Relaxed structures: I4/mcm CuAl2(101) on Fm-3m RbI(100)

7 cells of CuAl2(101) on 6 of RbI(100), with [31-3] along [01-3]; the film is strained by +2.9% and −3.0% in the plane and +0.5% along its normal. The learned potential PET-MAD placed the film on the substrate, for up to three pairs of terminations. DFT then relaxed up to 6 Å on each side of the interface, with the rest of the substrate held and the rest of the film rigid, and the same atoms of each slab alone.

The interface (98 Al, 49 Cu, 30 I and 30 Rb atoms), relaxed in r2SCAN+rVV10:
207
Lattice="5.1726 10.3452 0 -10.3452 10.3452 0 0 0 43.2" pbc="T T F"
Rb 0.001 0.005 6.818
I -2.587 2.59 6.793
Rb -5.171 5.177 6.818
Rb 0.001 5.177 6.818
I -7.759 7.763 6.793
I -2.587 7.763 6.793
I 2.586 7.763 6.793
Rb -5.171 10.35 6.818
Rb 0.001 10.35 6.818
I -7.759 12.936 6.793
I -2.587 12.936 6.793
Rb -5.171 15.522 6.818
Rb -2.576 2.596 10.456
I -0.005 5.175 10.463
Rb -7.748 7.769 10.456
Rb -2.576 7.769 10.456
Rb 2.597 7.769 10.456
I -5.178 10.347 10.463
I -0.005 10.347 10.463
I 5.168 10.347 10.463
Rb -7.748 12.942 10.456
Rb -2.576 12.942 10.456
I -5.177 15.52 10.463
I -0.005 15.52 10.463
Rb 0 0 14.121
I -2.586 2.586 14.121
Rb -5.173 5.173 14.121
Rb 0 5.173 14.121
I -7.759 7.759 14.121
I -2.586 7.759 14.121
I 2.586 7.759 14.121
Rb -5.173 10.345 14.121
Rb 0 10.345 14.121
I -7.759 12.931 14.121
I -2.586 12.931 14.121
Rb -5.173 15.518 14.121
I -5.214 10.335 17.702
I -0.016 10.326 17.744
Rb -2.613 12.931 17.727
I -5.189 20.652 17.71
Rb -2.611 7.732 17.763
Rb 2.534 7.742 17.828
Rb -7.78 12.929 17.773
Rb 2.564 12.925 17.789
I -5.227 15.527 17.845
I -0.013 15.49 17.791
Rb -2.587 18.051 17.75
I -0.007 5.152 17.862
Rb -5.224 10.349 21.278
I -2.673 12.899 21.284
Rb -5.18 20.608 21.251
I -2.644 7.731 21.353
Rb -0.125 10.325 21.376
I 2.541 12.819 21.417
I -2.578 18.055 21.376
I -7.798 12.933 21.479
Rb -0.039 15.452 21.517
Rb -0.107 5.108 21.616
Rb -5.175 15.499 21.559
I 2.455 7.777 21.725
Al 1.248 7.868 24.603
Al -1.024 12.248 24.646
Al -7.077 13.638 24.572
Al -0.239 0.45 24.74
Al -2.509 4.869 24.703
Al -4.714 9.301 24.724
Al -3.191 16.715 24.654
Cu -1.632 2.507 24.873
Cu 2.083 5.439 24.934
Cu -3.848 6.935 24.91
Cu -0.138 9.913 24.921
Cu -6.047 11.362 24.939
Cu -2.351 14.354 24.893
Cu -4.579 18.776 24.924
Al -1.541 7.897 25.318
Al 2.133 10.839 25.346
Al -3.772 12.331 25.336
Al 0.63 3.447 25.357
Al -7.474 9.366 25.359
Al -0.073 15.262 25.388
Al -5.96 16.747 25.372
Al 0.068 6.025 26.422
Al -2.146 10.45 26.44
Al -4.333 14.874 26.448
Al -5.836 7.484 26.458
Al 3.777 8.971 26.458
Al -8.062 11.916 26.46
Al 1.569 13.377 26.456
Cu -1.326 4.002 26.827
Cu 2.366 6.971 26.784
Cu -3.532 8.432 26.819
Cu 0.146 11.39 26.846
Cu -5.763 12.879 26.806
Cu -2.059 15.827 26.844
Cu -9.453 9.912 26.861
Al -1.545 13.35 27.14
Al -7.439 14.826 27.145
Al -0.816 1.532 27.173
Al -3.018 5.96 27.17
Al 0.665 8.917 27.151
Al -5.239 10.396 27.181
Al -3.758 17.779 27.152
Al 0.67 3.566 28.358
Al -1.557 7.983 28.361
Al -7.464 9.472 28.373
Al 2.142 10.95 28.365
Al -3.764 12.435 28.357
Al -0.075 15.386 28.373
Al -5.992 16.865 28.363
Cu -1.037 5.484 28.69
Cu -6.953 6.969 28.692
Cu 2.648 8.439 28.674
Cu -3.253 9.921 28.683
Cu -9.168 11.404 28.7
Cu 0.436 12.88 28.689
Cu -5.475 14.357 28.68
Al 1.258 6.394 29.03
Al -6.865 12.311 29.048
Al -2.434 3.438 29.053
Al -4.65 7.875 29.053
Al -0.96 10.829 29.061
Al -3.175 15.26 29.059
Al -5.398 19.696 29.065
Al -0.853 1.552 30.191
Al -3.069 5.986 30.191
Al 0.625 8.942 30.191
Al -5.286 10.42 30.191
Al -1.592 13.375 30.191
Al -7.503 14.853 30.191
Al -3.808 17.809 30.191
Cu -0.766 6.897 30.563
Cu -6.678 8.375 30.563
Cu 2.929 9.853 30.563
Cu -2.983 11.331 30.563
Cu -8.894 12.808 30.563
Cu 0.712 14.286 30.563
Cu -5.2 15.764 30.563
Al -0.267 4.391 30.877
Al 3.427 7.346 30.877
Al -2.484 8.824 30.877
Al -8.396 10.302 30.877
Al 1.21 11.78 30.877
Al -4.701 13.258 30.877
Al -1.006 16.214 30.877
Al -2.505 3.533 32.119
Al 1.19 6.488 32.119
Al -4.721 7.966 32.119
Al -1.027 10.922 32.119
Al -6.938 12.4 32.119
Al -3.244 15.356 32.119
Al -5.46 19.789 32.119
Cu 1.702 3.977 32.403
Cu -4.209 5.455 32.403
Cu -0.514 8.411 32.403
Cu -6.426 9.889 32.403
Cu 3.18 11.367 32.403
Cu -2.731 12.844 32.403
Cu -4.948 17.278 32.403
Al 0.291 1.947 32.812
Al -1.926 6.38 32.812
Al -7.838 7.858 32.812
Al 1.769 9.336 32.812
Al -4.143 10.814 32.812
Al -0.448 13.77 32.812
Al -6.36 15.248 32.812
Al -0.308 4.48 33.879
Al 3.386 7.435 33.879
Al -2.525 8.913 33.879
Al -8.437 10.391 33.879
Al 1.17 11.869 33.879
Al -4.742 13.347 33.879
Al -1.047 16.303 33.879
Cu -1.741 2.499 34.295
Cu 1.954 5.455 34.295
Cu -3.958 6.933 34.295
Cu -0.263 9.888 34.295
Cu -6.175 11.366 34.295
Cu -2.48 14.322 34.295
Cu -4.697 18.756 34.295
Al -3.425 4.471 34.637
Al 0.269 7.426 34.637
Al -5.642 8.904 34.637
Al 3.964 10.382 34.637
Al -1.948 11.86 34.637
Al -7.859 13.338 34.637
Al -4.164 16.294 34.637
Al 0.192 2.147 35.891
Al -2.025 6.581 35.891
Al -7.936 8.059 35.891
Al 1.67 9.537 35.891
Al -4.242 11.015 35.891
Al -0.547 13.971 35.891
Al -6.459 15.448 35.891
Cu -1.451 4.074 36.192
Cu 2.244 7.03 36.192
Cu -3.668 8.508 36.192
Cu -9.579 9.986 36.192
Cu 0.027 11.464 36.192
Cu -5.885 12.942 36.192
Cu -2.19 15.898 36.192
Al 0.549 5.311 36.417
Al -5.363 6.789 36.417
Al -1.668 9.745 36.417
Al -7.58 11.223 36.417
Al 2.027 12.7 36.417
Al -3.885 14.178 36.417
Al -6.102 18.612 36.417

The strained slab of I4/mcm CuAl2(101) alone (98 Al and 49 Cu atoms), relaxed in r2SCAN+rVV10:
147
Lattice="5.1726 10.3452 0 -10.3452 10.3452 0 0 0 25.6" pbc="T T F"
Al -0.302 0.46 6.891
Al -2.52 4.893 6.891
Al 1.175 7.849 6.891
Al -4.737 9.327 6.89
Al -1.043 12.283 6.89
Al -6.954 13.76 6.89
Al -3.259 16.716 6.89
Cu -1.629 2.547 7.161
Cu 2.066 5.503 7.161
Cu -3.845 6.981 7.161
Cu -0.151 9.937 7.161
Cu -6.062 11.414 7.161
Cu -2.368 14.37 7.161
Cu -4.584 18.804 7.161
Al 0.645 3.493 7.587
Al -1.571 7.926 7.587
Al -7.483 9.404 7.587
Al 2.124 10.882 7.587
Al -3.788 12.36 7.587
Al -0.093 15.316 7.587
Al -6.005 16.794 7.587
Al 0.072 6.053 8.7
Al -5.839 7.531 8.7
Al 3.767 9.009 8.7
Al -2.144 10.487 8.7
Al -8.056 11.965 8.7
Al 1.55 13.443 8.7
Al -4.362 14.921 8.7
Cu -1.335 4.052 9.076
Cu 2.36 7.008 9.076
Cu -3.551 8.486 9.076
Cu -9.463 9.963 9.076
Cu 0.143 11.441 9.076
Cu -5.768 12.919 9.076
Cu -2.074 15.875 9.076
Al -0.805 1.572 9.392
Al -3.021 6.006 9.392
Al 0.673 8.961 9.392
Al -5.238 10.439 9.392
Al -1.543 13.395 9.392
Al -7.455 14.873 9.392
Al -3.76 17.829 9.392
Al 0.656 3.622 10.61
Al -1.561 8.055 10.61
Al -7.472 9.533 10.61
Al 2.134 11.011 10.61
Al -3.777 12.489 10.61
Al -0.083 15.444 10.61
Al -5.994 16.922 10.61
Cu -1.051 5.548 10.935
Cu -6.963 7.026 10.936
Cu 2.643 8.504 10.935
Cu -3.268 9.982 10.935
Cu -9.18 11.459 10.936
Cu 0.426 12.937 10.935
Cu -5.485 14.415 10.935
Al -2.449 3.503 11.302
Al 1.246 6.459 11.302
Al -4.666 7.937 11.302
Al -0.971 10.893 11.302
Al -6.883 12.371 11.302
Al -3.188 15.327 11.302
Al -5.405 19.76 11.302
Al -0.864 1.623 12.437
Al -3.081 6.057 12.437
Al 0.614 9.013 12.437
Al -5.298 10.491 12.437
Al -1.603 13.447 12.437
Al -7.515 14.924 12.437
Al -3.82 17.88 12.437
Cu -0.778 6.968 12.809
Cu -6.689 8.446 12.809
Cu 2.917 9.924 12.809
Cu -2.995 11.402 12.809
Cu -8.906 12.88 12.809
Cu 0.7 14.357 12.809
Cu -5.211 15.835 12.809
Al -0.279 4.462 13.123
Al 3.415 7.418 13.123
Al -2.496 8.896 13.123
Al -8.408 10.373 13.123
Al 1.199 11.851 13.123
Al -4.713 13.329 13.123
Al -1.018 16.285 13.123
Al -2.516 3.604 14.365
Al 1.178 6.56 14.365
Al -4.733 8.037 14.365
Al -1.038 10.993 14.365
Al -6.95 12.471 14.365
Al -3.255 15.427 14.365
Al -5.472 19.861 14.365
Cu 1.691 4.048 14.649
Cu -4.221 5.526 14.649
Cu -0.526 8.482 14.649
Cu -6.438 9.96 14.649
Cu 3.168 11.438 14.649
Cu -2.743 12.916 14.649
Cu -4.96 17.349 14.649
Al 0.279 2.018 15.059
Al -1.938 6.451 15.059
Al -7.849 7.929 15.059
Al 1.757 9.407 15.059
Al -4.155 10.885 15.059
Al -0.46 13.841 15.059
Al -6.371 15.319 15.059
Al -0.32 4.551 16.125
Al 3.375 7.507 16.125
Al -2.537 8.985 16.125
Al -8.448 10.462 16.125
Al 1.158 11.94 16.125
Al -4.754 13.418 16.125
Al -1.059 16.374 16.125
Cu -1.753 2.57 16.542
Cu 1.942 5.526 16.542
Cu -3.969 7.004 16.542
Cu -0.275 9.96 16.542
Cu -6.186 11.438 16.542
Cu -2.492 14.393 16.542
Cu -4.708 18.827 16.542
Al -3.437 4.542 16.884
Al 0.258 7.498 16.884
Al -5.654 8.976 16.884
Al 3.952 10.453 16.884
Al -1.959 11.931 16.884
Al -7.871 13.409 16.884
Al -4.176 16.365 16.884
Al 0.18 2.219 18.137
Al -2.037 6.652 18.137
Al -7.948 8.13 18.137
Al 1.658 9.608 18.137
Al -4.254 11.086 18.137
Al -0.559 14.042 18.137
Al -6.47 15.52 18.137
Cu -1.463 4.146 18.438
Cu 2.232 7.101 18.438
Cu -3.68 8.579 18.438
Cu -9.591 10.057 18.438
Cu 0.015 11.535 18.438
Cu -5.897 13.013 18.438
Cu -2.202 15.969 18.438
Al 0.537 5.382 18.663
Al -5.375 6.86 18.663
Al -1.68 9.816 18.663
Al -7.591 11.294 18.663
Al 2.015 12.772 18.663
Al -3.897 14.249 18.663
Al -6.113 18.683 18.663
